Relaxed structures: I4/mcm CuAl2(101) on Pm-3m TbMg(100)

5 cells of CuAl2(101) on 8 of TbMg(100), with [10-1] along [010]; the film is strained by +1.2% and −1.2% in the plane and +0.4% along its normal. The learned potential PET-MAD placed the film on the substrate, for up to three pairs of terminations. DFT then relaxed up to 6 Å on each side of the interface, with the rest of the substrate held and the rest of the film rigid, and the same atoms of each slab alone.

The interface (70 Al, 35 Cu, 32 Mg and 32 Tb atoms), relaxed in r2SCAN+rVV10:
169
Lattice="-7.577 0 0 -3.7885 -15.154 0 0 0 40.32" pbc="T T F"
Mg -9.472 -13.26 6.686
Mg -5.683 -13.26 6.686
Mg -9.472 -9.472 6.686
Mg -5.683 -9.472 6.686
Mg -5.683 -5.683 6.686
Mg -1.895 -5.683 6.686
Mg -5.683 -1.895 6.686
Mg -1.895 -1.895 6.686
Tb -7.579 -11.366 8.64
Tb -3.791 -11.366 8.64
Tb -7.579 -7.577 8.64
Tb -3.791 -7.577 8.64
Tb -7.579 -3.789 8.64
Tb -3.791 -3.789 8.64
Tb -3.791 0 8.64
Tb -0.002 0 8.64
Mg -9.47 -13.26 10.556
Mg -5.681 -13.26 10.556
Mg -9.47 -9.472 10.556
Mg -5.681 -9.472 10.556
Mg -5.681 -5.683 10.556
Mg -1.893 -5.683 10.556
Mg -5.681 -1.895 10.556
Mg -1.893 -1.895 10.556
Tb -7.577 -11.366 12.437
Tb -3.788 -11.366 12.437
Tb -7.577 -7.577 12.437
Tb -3.789 -7.577 12.437
Tb -7.577 -3.788 12.437
Tb -3.788 -3.788 12.437
Tb -3.788 0 12.437
Tb 0 0 12.437
Mg -9.471 -13.26 14.331
Mg -5.683 -13.26 14.331
Mg -9.471 -9.471 14.331
Mg -5.683 -9.471 14.331
Mg -5.683 -5.683 14.331
Mg -1.894 -5.683 14.331
Mg -5.683 -1.894 14.331
Mg -1.894 -1.894 14.331
Tb -3.787 -0.005 16.022
Tb -3.816 -11.499 16.186
Tb -7.575 -11.384 16.243
Tb -7.596 -7.489 16.249
Tb -7.563 -3.734 16.23
Tb -3.794 -7.551 16.294
Tb -3.77 -3.786 16.268
Tb -0.012 -0.035 16.285
Mg -9.549 -9.57 17.966
Mg -5.711 -9.521 18.016
Mg -9.293 -13.47 18.089
Mg -2.085 -1.686 18.146
Mg -5.938 -13.499 18.182
Mg -5.423 -1.7 18.157
Mg -5.575 -5.607 18.313
Mg -1.979 -5.597 18.31
Tb -3.909 -11.568 19.633
Tb -7.546 -3.38 19.701
Tb -7.679 -7.823 19.858
Tb -7.806 -11.458 20.156
Tb -3.788 -7.826 20.244
Tb -11.21 -14.931 20.382
Tb -3.619 -3.577 20.537
Tb -3.742 -0.171 20.618
Al -5.962 -5.458 21.244
Al -1.42 -5.399 21.418
Al -5.882 -13.196 21.729
Al -10.036 -10.231 21.949
Al -5.861 -1.881 21.958
Al -5.373 -10.42 22.154
Al -1.375 -1.691 22.19
Al -9.169 -13.394 22.301
Cu -3.724 -12.351 22.27
Cu -7.689 -9.522 22.288
Al -6.045 -7.8 22.264
Cu -3.729 -5.985 22.352
Cu -7.379 -3.728 22.438
Al -9.211 -7.613 22.656
Al -4.809 -3.95 23.36
Cu -3.557 -1.81 23.448
Al -4.066 -14.591 23.54
Al -7.738 -11.548 23.652
Al -3.951 -8.46 23.733
Cu -1.795 -3.596 23.831
Cu -5.476 -0.268 23.782
Al -7.787 -5.67 23.855
Al -6.953 -14.468 23.966
Cu -5.395 -12.456 24.063
Cu -5.414 -6.376 24.123
Cu -9.22 -9.523 24.18
Al -3.093 -11.538 24.49
Al -6.987 -2.437 24.479
Al -6.923 -8.565 24.577
Al -3.073 -5.617 24.677
Al -1.786 -1.307 25.404
Al -9.198 -13.544 25.5
Al -5.464 -10.507 25.619
Al -9.192 -7.516 25.656
Al -5.598 -4.394 25.767
Cu -3.234 -3.366 25.796
Cu -6.966 -0.38 25.815
Cu -6.94 -12.558 25.884
Cu -3.189 -9.478 25.944
Cu -6.925 -6.46 25.994
Al -4.629 -1.319 26.06
Al -4.611 -13.492 26.237
Al -8.481 -4.351 26.226
Al -8.389 -10.489 26.298
Al -4.621 -7.425 26.313
Al -6.959 -14.558 27.444
Al -3.171 -11.527 27.444
Al -6.959 -8.497 27.444
Al -3.171 -5.466 27.444
Al -6.959 -2.435 27.444
Cu -8.424 -12.498 27.782
Cu -4.636 -9.467 27.782
Cu -8.424 -6.436 27.782
Cu -4.636 -3.405 27.782
Cu -0.847 -0.375 27.782
Al -9.891 -14.557 28.122
Al -6.102 -11.527 28.122
Al -2.314 -8.496 28.122
Al -6.102 -5.465 28.122
Al -2.314 -2.434 28.122
Al -4.683 -13.493 29.308
Al -8.472 -10.462 29.308
Al -4.683 -7.431 29.308
Al -8.472 -4.4 29.308
Al -4.683 -1.37 29.308
Cu -9.941 -12.514 29.633
Cu -6.152 -9.483 29.633
Cu -2.364 -6.452 29.633
Cu -6.152 -3.421 29.633
Cu -2.364 -0.391 29.633
Al -7.61 -13.496 30.001
Al -3.822 -10.466 30.001
Al -7.61 -7.435 30.001
Al -3.822 -4.404 30.001
Al -7.61 -1.373 30.001
Al -9.949 -14.541 31.146
Al -6.16 -11.51 31.146
Al -2.372 -8.479 31.146
Al -6.16 -5.448 31.146
Al -2.372 -2.418 31.146
Cu -3.891 -12.53 31.511
Cu -7.68 -9.499 31.511
Cu -3.891 -6.468 31.511
Cu -7.68 -3.437 31.511
Cu -3.891 -0.406 31.511
Al -5.415 -14.548 31.865
Al -9.204 -11.517 31.865
Al -5.415 -8.486 31.865
Al -1.627 -5.456 31.865
Al -5.416 -2.425 31.865
Al -7.782 -13.553 33.052
Al -3.993 -10.522 33.052
Al -7.782 -7.491 33.052
Al -3.993 -4.46 33.052
Al -7.781 -1.429 33.052
Cu -5.482 -12.52 33.429
Cu -9.27 -9.489 33.429
Cu -5.482 -6.458 33.429
Cu -1.693 -3.427 33.429
Cu -5.482 -0.396 33.429
Al -10.992 -13.87 33.636
Al -7.204 -10.839 33.636
Al -3.416 -7.809 33.636
Al -7.204 -4.778 33.636
Al -3.416 -1.747 33.636

The strained slab of I4/mcm CuAl2(101) alone (70 Al and 35 Cu atoms), relaxed in r2SCAN+rVV10:
105
Lattice="-7.577 0 0 -3.7885 -15.154 0 0 0 25.6" pbc="T T F"
Al -6.079 -13.867 6.903
Al -9.867 -10.838 6.903
Al -6.079 -7.807 6.903
Al -2.291 -4.775 6.903
Al -6.079 -1.745 6.903
Cu -4.003 -12.546 7.182
Cu -7.791 -9.515 7.182
Cu -4.003 -6.484 7.183
Cu -7.791 -3.453 7.182
Cu -4.003 -0.423 7.182
Al -9.29 -13.567 7.569
Al -5.502 -10.536 7.57
Al -9.29 -7.505 7.57
Al -5.502 -4.474 7.57
Al -1.713 -1.443 7.569
Al -4.064 -14.598 8.722
Al -7.852 -11.567 8.722
Al -4.063 -8.536 8.722
Al -7.852 -5.505 8.722
Al -4.063 -2.475 8.722
Cu -5.561 -12.555 9.079
Cu -9.35 -9.524 9.078
Cu -5.561 -6.493 9.079
Cu -1.773 -3.462 9.079
Cu -5.561 -0.432 9.079
Al -7.05 -14.598 9.421
Al -3.261 -11.567 9.421
Al -7.05 -8.536 9.421
Al -3.261 -5.505 9.421
Al -7.05 -2.474 9.421
Al -9.359 -13.522 10.585
Al -5.571 -10.491 10.585
Al -9.359 -7.46 10.585
Al -5.571 -4.429 10.585
Al -1.782 -1.399 10.585
Cu -7.05 -12.534 10.949
Cu -3.261 -9.503 10.949
Cu -7.05 -6.472 10.949
Cu -3.261 -3.442 10.949
Cu -7.05 -0.411 10.949
Al -4.704 -13.483 11.275
Al -8.493 -10.453 11.275
Al -4.704 -7.422 11.275
Al -8.492 -4.391 11.275
Al -4.704 -1.36 11.275
Al -7.055 -14.57 12.46
Al -3.266 -11.539 12.46
Al -7.055 -8.508 12.46
Al -3.266 -5.477 12.46
Al -7.055 -2.447 12.46
Cu -8.52 -12.509 12.799
Cu -4.731 -9.479 12.799
Cu -8.52 -6.448 12.799
Cu -4.731 -3.417 12.799
Cu -0.943 -0.386 12.799
Al -9.986 -14.569 13.139
Al -6.198 -11.538 13.139
Al -2.409 -8.507 13.139
Al -6.198 -5.476 13.139
Al -2.409 -2.446 13.139
Al -4.779 -13.504 14.325
Al -8.567 -10.474 14.325
Al -4.779 -7.443 14.325
Al -8.567 -4.412 14.325
Al -4.779 -1.381 14.325
Cu -10.036 -12.525 14.65
Cu -6.248 -9.495 14.65
Cu -2.459 -6.464 14.65
Cu -6.248 -3.433 14.65
Cu -2.459 -0.402 14.65
Al -7.706 -13.508 15.017
Al -3.917 -10.477 15.017
Al -7.706 -7.447 15.017
Al -3.917 -4.416 15.017
Al -7.706 -1.385 15.017
Al -10.044 -14.552 16.163
Al -6.256 -11.522 16.163
Al -2.467 -8.491 16.163
Al -6.256 -5.46 16.163
Al -2.467 -2.429 16.163
Cu -3.987 -12.541 16.528
Cu -7.775 -9.51 16.528
Cu -3.987 -6.479 16.528
Cu -7.775 -3.449 16.528
Cu -3.987 -0.418 16.528
Al -5.511 -14.56 16.881
Al -9.299 -11.529 16.881
Al -5.511 -8.498 16.881
Al -1.722 -5.467 16.881
Al -5.511 -2.436 16.881
Al -7.877 -13.564 18.069
Al -4.088 -10.533 18.069
Al -7.877 -7.503 18.069
Al -4.088 -4.472 18.069
Al -7.877 -1.441 18.069
Cu -5.577 -12.531 18.445
Cu -9.366 -9.5 18.445
Cu -5.577 -6.47 18.445
Cu -1.788 -3.439 18.445
Cu -5.577 -0.408 18.445
Al -3.511 -13.882 18.652
Al -7.299 -10.851 18.652
Al -3.511 -7.82 18.652
Al -7.299 -4.789 18.652
Al -3.511 -1.758 18.652

The interface (70 Al, 35 Cu, 32 Mg and 32 Tb atoms), relaxed in r2SCAN+rVV10:
169
Lattice="-7.577 0 0 -3.7885 -15.154 0 0 0 40.32" pbc="T T F"
Tb -7.58 -15.152 6.979
Tb -3.791 -15.152 6.979
Tb -7.58 -11.364 6.979
Tb -3.791 -11.364 6.979
Tb -7.58 -7.575 6.979
Tb -3.791 -7.575 6.979
Tb -7.58 -3.787 6.979
Tb -3.791 -3.787 6.979
Mg -9.472 -13.257 8.819
Mg -5.683 -13.257 8.819
Mg -9.472 -9.469 8.819
Mg -5.683 -9.469 8.819
Mg -5.683 -5.68 8.819
Mg -1.895 -5.68 8.819
Mg -5.683 -1.892 8.819
Mg -1.895 -1.892 8.819
Tb -7.581 -15.151 10.721
Tb -3.792 -15.151 10.721
Tb -7.581 -11.363 10.721
Tb -3.792 -11.363 10.721
Tb -7.581 -7.574 10.721
Tb -3.792 -7.574 10.721
Tb -7.581 -3.786 10.721
Tb -3.792 -3.786 10.721
Mg -9.471 -13.26 12.622
Mg -5.683 -13.26 12.622
Mg -9.471 -9.471 12.622
Mg -5.683 -9.471 12.622
Mg -5.683 -5.683 12.622
Mg -1.894 -5.683 12.622
Mg -5.683 -1.894 12.622
Mg -1.894 -1.894 12.622
Tb -7.577 -11.366 14.516
Tb -3.788 -11.366 14.516
Tb -7.577 -7.577 14.516
Tb -3.789 -7.577 14.516
Tb -7.577 -3.788 14.516
Tb -3.788 -3.788 14.516
Tb -3.788 0 14.516
Tb 0 0 14.516
Mg -5.724 -13.247 16.248
Mg -9.454 -13.264 16.295
Mg -5.548 -9.47 16.303
Mg -9.615 -9.396 16.438
Mg -1.99 -1.953 16.413
Mg -5.613 -1.981 16.548
Mg -1.95 -5.703 16.64
Mg -5.646 -5.546 16.632
Tb -7.581 -11.342 17.974
Tb -3.868 -14.999 18.062
Tb -3.853 -11.452 18.134
Tb -7.523 -15.096 18.185
Tb -7.413 -7.86 18.217
Tb -7.742 -3.603 18.421
Tb -3.97 -7.543 18.601
Tb -3.606 -3.742 19.014
Mg -9.579 -9.604 19.703
Mg -5.838 -1.495 19.839
Mg -5.923 -13.104 19.858
Mg -6.037 -5.614 19.963
Mg -9.052 -6.256 20.099
Mg -9.283 -13.085 20.178
Mg -5.647 -9.887 20.284
Mg -1.542 -1.357 20.544
Al -7.14 -3.325 21.516
Al -7.676 -15.073 21.611
Al -3.98 -11.951 21.57
Al -7.922 -8.594 21.571
Al -3.808 -5.894 21.592
Cu -5.566 -7.679 21.701
Cu -1.717 -4.413 21.748
Cu -9.232 -10.869 21.858
Cu -5.359 -14.082 22.02
Al -3.304 -8.777 22.088
Al -10.685 -14.957 22.244
Cu -5.363 -1.808 22.189
Al -6.984 -11.867 22.276
Al -3.237 -2.721 22.444
Al -7.152 -5.783 22.486
Al -9.345 -12.907 23.374
Al -5.574 -9.832 23.355
Al -1.861 -6.899 23.432
Al -1.737 -0.804 23.549
Al -5.514 -3.902 23.551
Cu -3.261 -10.829 23.708
Cu -7.006 -13.875 23.783
Cu -7.029 -7.836 23.768
Cu -3.188 -4.819 23.77
Cu -7.006 -1.79 23.826
Al -4.718 -6.853 24.035
Al -4.688 -12.897 24.12
Al -8.505 -9.886 24.062
Al -8.485 -3.797 24.079
Al -4.654 -0.754 24.248
Al -3.263 -8.78 25.25
Al -10.823 -14.838 25.303
Al -7.025 -11.799 25.275
Al -7.043 -5.756 25.313
Al -3.215 -2.764 25.339
Cu -8.501 -13.84 25.645
Cu -4.712 -10.828 25.626
Cu -8.508 -7.84 25.638
Cu -4.683 -4.825 25.667
Cu -0.897 -1.763 25.676
Al -9.969 -11.799 25.947
Al -6.171 -14.832 26.011
Al -6.171 -8.782 25.973
Al -2.364 -5.763 25.982
Al -6.152 -2.732 26.028
Al -4.705 -12.902 27.167
Al -8.493 -9.871 27.167
Al -4.705 -6.84 27.167
Al -8.493 -3.809 27.167
Al -4.705 -0.778 27.167
Cu -9.959 -13.872 27.505
Cu -6.17 -10.841 27.505
Cu -2.382 -7.81 27.505
Cu -6.17 -4.78 27.505
Cu -2.382 -1.749 27.505
Al -7.637 -12.901 27.845
Al -3.848 -9.87 27.845
Al -7.637 -6.839 27.845
Al -3.848 -3.808 27.845
Al -7.637 -0.778 27.845
Al -6.218 -14.867 29.031
Al -10.006 -11.836 29.031
Al -6.218 -8.805 29.031
Al -2.429 -5.775 29.031
Al -6.218 -2.744 29.031
Cu -3.898 -13.888 29.356
Cu -7.687 -10.857 29.356
Cu -3.898 -7.826 29.356
Cu -7.687 -4.796 29.356
Cu -3.898 -1.765 29.356
Al -9.144 -14.871 29.724
Al -5.356 -11.84 29.724
Al -9.144 -8.809 29.724
Al -5.356 -5.778 29.724
Al -1.567 -2.748 29.724
Al -7.695 -12.884 30.869
Al -3.906 -9.853 30.869
Al -7.695 -6.823 30.869
Al -3.906 -3.792 30.869
Al -7.695 -0.761 30.869
Cu -5.426 -13.904 31.234
Cu -9.214 -10.873 31.234
Cu -5.426 -7.842 31.234
Cu -1.637 -4.811 31.234
Cu -5.426 -1.78 31.234
Al -10.738 -12.891 31.588
Al -6.95 -9.861 31.588
Al -3.161 -6.83 31.588
Al -6.95 -3.799 31.588
Al -3.161 -0.768 31.588
Al -9.316 -14.927 32.775
Al -5.527 -11.896 32.775
Al -9.316 -8.865 32.775
Al -5.527 -5.834 32.775
Al -1.739 -2.804 32.775
Cu -7.016 -13.894 33.152
Cu -3.227 -10.863 33.152
Cu -7.016 -7.832 33.152
Cu -3.227 -4.801 33.152
Cu -7.016 -1.771 33.152
Al -8.738 -12.213 33.359
Al -4.95 -9.183 33.359
Al -8.738 -6.152 33.359
Al -4.95 -3.121 33.359
Al -1.161 -0.09 33.359
